Relaxed structures from a DFT study of the intrinsic stacking fault on (111) in InAs (F-43m)

They can include metastable forms and reference structures, such as a clean host or a free molecule. Learned potentials proposed many of the starting structures, and made any amorphous part.

The alloy (72 As and 72 In atoms), relaxed in r2SCAN:
144
Lattice="12.956 -7.4801 0 0 14.9603 0 -2.1593 1.2467 21.1772" pbc="T T T"
In 8.638 -4.987 0.454
In 2.16 -1.247 0.454
In 6.479 -1.247 0.454
In 10.798 -1.247 0.454
In 0.001 2.493 0.454
In 4.32 2.493 0.454
In 8.638 2.493 0.454
In 2.16 6.234 0.454
In 6.479 6.234 0.454
In 10.798 6.234 0.454
In 0.001 9.974 0.454
In 4.32 9.974 0.454
As 8.637 -4.986 3.107
As 2.159 -1.246 3.107
As 6.477 -1.246 3.107
As 10.796 -1.246 3.107
As -0.001 2.494 3.107
As 4.318 2.494 3.107
As 8.637 2.494 3.107
As 2.159 6.234 3.107
As 6.477 6.234 3.107
As 10.796 6.234 3.107
As -0.001 9.974 3.107
As 4.318 9.974 3.107
In 6.477 -3.74 3.987
In 10.796 -3.74 3.987
In -0.001 0 3.987
In 4.318 0 3.987
In 8.636 0 3.987
In 2.158 3.74 3.987
In 6.477 3.74 3.987
In 10.796 3.74 3.987
In -0.001 7.48 3.987
In 4.318 7.48 3.987
In 8.636 7.48 3.987
In 2.158 11.22 3.987
As 6.478 -3.74 6.632
As 10.796 -3.74 6.632
As 0 0 6.632
As 4.318 0 6.632
As 8.637 0 6.632
As 2.159 3.74 6.632
As 6.478 3.74 6.632
As 10.796 3.74 6.632
As 0 7.48 6.632
As 4.318 7.48 6.632
As 8.637 7.48 6.632
As 2.159 11.221 6.632
In 10.796 -6.233 7.512
In 4.318 -2.493 7.512
In 8.637 -2.493 7.512
In 2.159 1.247 7.512
In 6.478 1.247 7.512
In 10.796 1.247 7.512
In 0 4.987 7.512
In 4.318 4.987 7.512
In 8.637 4.987 7.512
In 2.159 8.727 7.512
In 6.478 8.727 7.512
In 0 12.467 7.512
As 10.799 -6.235 10.158
As 4.321 -2.495 10.158
As 8.64 -2.495 10.158
As 2.162 1.245 10.158
As 6.48 1.245 10.158
As 10.799 1.245 10.158
As 0.002 4.986 10.158
As 4.321 4.986 10.158
As 8.64 4.986 10.158
As 2.162 8.726 10.158
As 6.48 8.726 10.158
As 0.002 12.466 10.158
In 8.639 -4.988 11.038
In 2.161 -1.248 11.038
In 6.48 -1.248 11.038
In 10.798 -1.248 11.038
In 0.002 2.492 11.038
In 4.32 2.492 11.038
In 8.639 2.492 11.038
In 2.161 6.232 11.038
In 6.48 6.232 11.038
In 10.798 6.232 11.038
In 0.002 9.972 11.038
In 4.32 9.972 11.038
As 8.635 -4.985 13.683
As 2.157 -1.245 13.683
As 6.476 -1.245 13.683
As 10.794 -1.245 13.683
As -0.002 2.495 13.683
As 4.316 2.495 13.683
As 8.635 2.495 13.683
As 2.157 6.235 13.683
As 6.476 6.235 13.683
As 10.794 6.235 13.683
As -0.002 9.975 13.683
As 4.316 9.975 13.683
In 6.476 -3.739 14.563
In 10.795 -3.739 14.563
In -0.002 0.001 14.563
In 4.317 0.001 14.563
In 8.635 0.001 14.563
In 2.157 3.741 14.563
In 6.476 3.741 14.563
In 10.795 3.741 14.563
In -0.002 7.481 14.563
In 4.317 7.481 14.563
In 8.635 7.481 14.563
In 2.157 11.221 14.563
As 6.479 -3.74 17.208
As 10.797 -3.74 17.208
As 0.001 0 17.208
As 4.319 0 17.208
As 8.638 0 17.208
As 2.16 3.74 17.208
As 6.479 3.74 17.208
As 10.797 3.74 17.208
As 0.001 7.48 17.208
As 4.319 7.48 17.208
As 8.638 7.48 17.208
As 2.16 11.22 17.208
In 10.797 -6.234 18.093
In 4.319 -2.494 18.093
In 8.638 -2.494 18.093
In 2.16 1.246 18.093
In 6.478 1.246 18.093
In 10.797 1.246 18.093
In 0 4.986 18.093
In 4.319 4.986 18.093
In 8.638 4.986 18.093
In 2.16 8.726 18.093
In 6.478 8.726 18.093
In 0 12.467 18.093
As 10.797 -6.234 20.746
As 4.319 -2.494 20.746
As 8.638 -2.494 20.746
As 2.16 1.246 20.746
As 6.479 1.246 20.746
As 10.797 1.246 20.746
As 0.001 4.987 20.746
As 4.319 4.987 20.746
As 8.638 4.987 20.746
As 2.16 8.727 20.746
As 6.479 8.727 20.746
As 0.001 12.467 20.746
